Relaxed structures: R-3 CaSnF6(01-12) on Pnna BiTaO4(100)

2 cells of CaSnF6(01-12) on 1 of BiTaO4(100), with [2-1-10] along [001]; the film is strained by −0.2% and −4.1% in the plane and +0.2% along its normal. The learned potential PET-MAD placed the film on the substrate, for up to three pairs of terminations. DFT then relaxed up to 6 Å on each side of the interface, with the rest of the substrate held and the rest of the film rigid, and the same atoms of each slab alone.

The interface (14 Bi, 10 Ca, 60 F, 56 O, 10 Sn and 14 Ta atoms), relaxed in r2SCAN+rVV10:
164
Lattice="4.963 0 0 0 11.7559 0 0 0 51.84" pbc="T T F"
O 3.046 4.445 6.615
O 4.548 1.93 6.892
O 2.477 9.231 7.058
Bi 1.296 6.186 7.424
O 4.877 7.752 7.462
Bi 0.817 0.431 7.673
Ta 3.667 3.33 7.844
O 2.233 2.087 8.414
Ta 3.588 8.851 8.372
O 0.246 4.277 8.585
O 4.397 10.716 8.627
O 2.639 6.998 8.837
O 2.687 4.279 9.516
O 0.161 1.385 9.575
O 2.449 9.464 9.975
Ta 1.31 2.989 10.063
O 4.804 8.193 10.14
Bi 3.651 6.025 10.569
Bi 3.79 11.647 10.597
O 2.465 2.193 11.292
O 0.048 3.651 11.279
Ta 1.202 8.804 11.251
O 1.995 6.988 11.531
O 0.461 10.652 11.509
O 4.525 1.143 12.532
O 2.92 4.735 12.532
Ta 3.722 2.939 12.805
O 0.035 8.172 12.834
O 2.446 9.462 12.834
Bi 1.121 0 13.448
Bi 1.36 5.878 13.448
O 2.446 2.294 14.063
O 0.035 3.584 14.063
Ta 3.722 8.817 14.092
O 2.92 7.021 14.365
O 4.525 10.613 14.365
O 0.438 1.143 15.349
O 2.043 4.735 15.349
Ta 1.241 2.939 15.621
O 4.928 8.172 15.65
O 2.517 9.462 15.65
Bi 3.842 0 16.265
Bi 3.603 5.878 16.265
O 2.517 2.294 16.88
O 4.928 3.584 16.88
Ta 1.241 8.817 16.909
O 2.043 7.021 17.182
O 0.438 10.613 17.182
O 4.525 1.143 18.166
O 2.92 4.735 18.166
Ta 3.722 2.939 18.438
O 0.035 8.172 18.467
O 2.446 9.462 18.467
Bi 1.121 0 19.082
Bi 1.36 5.878 19.082
O 2.446 2.294 19.697
O 0.035 3.584 19.697
Ta 3.722 8.817 19.726
O 2.92 7.021 19.999
O 4.525 10.613 19.999
O 0.513 1.082 21.033
O 2.031 4.747 21.003
O 2.431 9.51 21.212
Ta 1.235 2.938 21.284
O 4.916 8.207 21.312
Bi 3.849 0.042 21.924
Bi 3.598 5.833 21.928
O 4.772 3.552 22.316
Ta 1.258 8.816 22.51
O 2.397 2.321 22.672
O 2.139 7.152 22.921
O 0.277 10.548 23.032
O 2.839 4.776 23.737
O 2.573 9.908 23.832
O 4.462 1.15 23.884
O 0.06 8.094 24.123
Ta 3.763 3.017 24.151
Bi 1.289 0.151 24.632
O 0.257 3.966 24.893
Bi 1.439 5.783 24.919
Ta 3.867 9.253 25.032
O 2.725 2.584 25.584
O 0.268 10.403 25.931
O 2.894 8.126 26.024
F 3.36 5.45 26.341
F 2.953 10.883 26.276
F 0.455 1.161 26.782
F 0.251 7.263 27.301
F 0.981 4.785 27.381
Ca 1.867 2.727 27.727
Sn 4.506 11.37 27.751
F 3.094 0.964 27.977
Ca 1.884 8.66 28.003
Sn 4.298 5.676 28.068
F 1.365 10.763 28.255
F 3.908 9.61 28.409
F 3.646 3.889 28.522
F 2.809 6.723 28.755
F 4.771 0.267 29.628
F 0.244 5.885 29.776
F 1.24 2.967 29.982
F 1.098 8.734 30.093
F 2.633 5.005 31.203
F 3.52 8.194 31.229
F 2.599 10.875 31.175
F 3.54 2.329 31.28
Ca 4.394 0.334 31.827
Sn 1.912 3.275 31.826
Ca 4.394 6.212 31.827
Sn 1.912 9.153 31.826
F 0.318 4.257 32.443
F 0.318 10.135 32.443
F 1.179 1.56 32.453
F 1.179 7.438 32.453
F 2.701 3.59 33.61
F 2.701 9.468 33.61
F 3.603 0.692 33.911
F 3.603 6.57 33.911
F 1.017 0.012 35.074
F 0.165 2.718 35.068
F 1.017 5.89 35.074
F 0.165 8.596 35.068
Sn 4.393 1.004 35.695
Ca 1.912 3.941 35.696
Sn 4.393 6.882 35.695
Ca 1.912 9.819 35.696
F 2.799 1.986 36.312
F 3.66 5.167 36.323
F 2.799 7.864 36.312
F 3.66 11.044 36.323
F 0.22 1.319 37.479
F 0.22 7.197 37.479
F 1.121 4.299 37.78
F 1.121 10.177 37.78
F 2.647 0.447 38.937
F 3.498 3.619 38.943
F 2.647 6.325 38.937
F 3.498 9.497 38.943
Ca 4.394 1.67 39.566
Sn 1.912 4.611 39.565
Ca 4.394 7.548 39.566
Sn 1.912 10.489 39.565
F 1.207 2.88 40.185
F 0.324 5.589 40.181
F 1.207 8.758 40.185
F 0.324 11.467 40.181
F 2.744 4.919 41.326
F 2.744 10.797 41.326
F 3.747 1.983 41.72
F 3.747 7.86 41.72
F 0.256 4.054 42.828
F 0.256 9.932 42.828
F 1.118 1.255 42.864
F 1.118 7.133 42.864
Ca 2.06 5.214 43.397
Ca 2.06 11.092 43.397
Sn 4.531 2.311 43.514
Sn 4.531 8.189 43.514
F 2.895 3.289 44.039
F 2.895 9.167 44.039
F 3.761 0.572 44.127
F 3.761 6.45 44.127
F 0.408 2.648 45.204
F 0.408 8.526 45.204

The strained slab of R-3 CaSnF6(01-12) alone (10 Ca, 60 F and 10 Sn atoms), relaxed in r2SCAN+rVV10:
80
Lattice="4.963 0 0 0 11.7559 0 0 0 32" pbc="T T F"
F 3.385 10.245 6.666
F 3.007 6.43 6.815
F 0.063 1.102 7.055
F 0.453 4.473 7.285
F 0.936 10.312 7.707
F 0.316 7.289 7.8
Ca 1.395 2.574 8.136
Ca 2.185 8.496 8.056
Sn 4.254 11.315 8.055
Sn 4.167 5.699 8.214
F 2.704 0.784 8.272
F 3.11 4.017 8.402
F 3.579 9.873 9.206
F 2.988 6.805 9.348
F 0.062 0.397 9.683
F 0.202 5.452 9.888
F 1.087 2.91 10.241
F 1.233 8.823 10.176
F 3.525 2.301 11.323
F 2.677 4.99 11.343
F 2.592 10.967 11.434
F 3.628 8.251 11.51
Ca 4.439 0.346 11.972
Sn 1.957 3.287 11.97
Ca 4.439 6.224 11.972
Sn 1.957 9.164 11.97
F 1.224 1.571 12.598
F 0.363 4.269 12.587
F 1.224 7.449 12.598
F 0.363 10.146 12.587
F 2.747 3.602 13.754
F 2.747 9.48 13.754
F 3.648 0.704 14.055
F 3.648 6.582 14.055
F 1.062 0.024 15.218
F 0.211 2.73 15.213
F 1.062 5.902 15.218
F 0.211 8.607 15.213
Sn 4.439 1.016 15.84
Ca 1.958 3.953 15.841
Sn 4.439 6.893 15.84
Ca 1.958 9.831 15.841
F 2.845 1.998 16.457
F 3.705 5.178 16.467
F 2.845 7.875 16.457
F 3.705 11.056 16.467
F 0.265 1.331 17.624
F 0.265 7.209 17.624
F 1.167 4.311 17.925
F 1.167 10.188 17.925
F 2.692 0.459 19.082
F 3.544 3.631 19.088
F 2.692 6.337 19.082
F 3.544 9.509 19.088
Ca 4.439 1.682 19.711
Sn 1.957 4.622 19.709
Ca 4.439 7.56 19.711
Sn 1.957 10.5 19.709
F 1.252 2.891 20.33
F 0.369 5.601 20.325
F 1.252 8.769 20.33
F 0.369 11.478 20.325
F 2.789 4.931 21.471
F 2.789 10.809 21.471
F 3.793 1.994 21.865
F 3.793 7.872 21.865
F 1.163 1.267 23.009
F 0.301 4.066 22.973
F 1.163 7.145 23.009
F 0.301 9.944 22.973
Ca 2.106 5.226 23.542
Ca 2.106 11.104 23.542
Sn 4.576 2.323 23.659
Sn 4.576 8.2 23.659
F 2.94 3.301 24.184
F 2.94 9.179 24.184
F 3.807 0.584 24.272
F 3.807 6.462 24.272
F 0.453 2.66 25.348
F 0.453 8.538 25.348
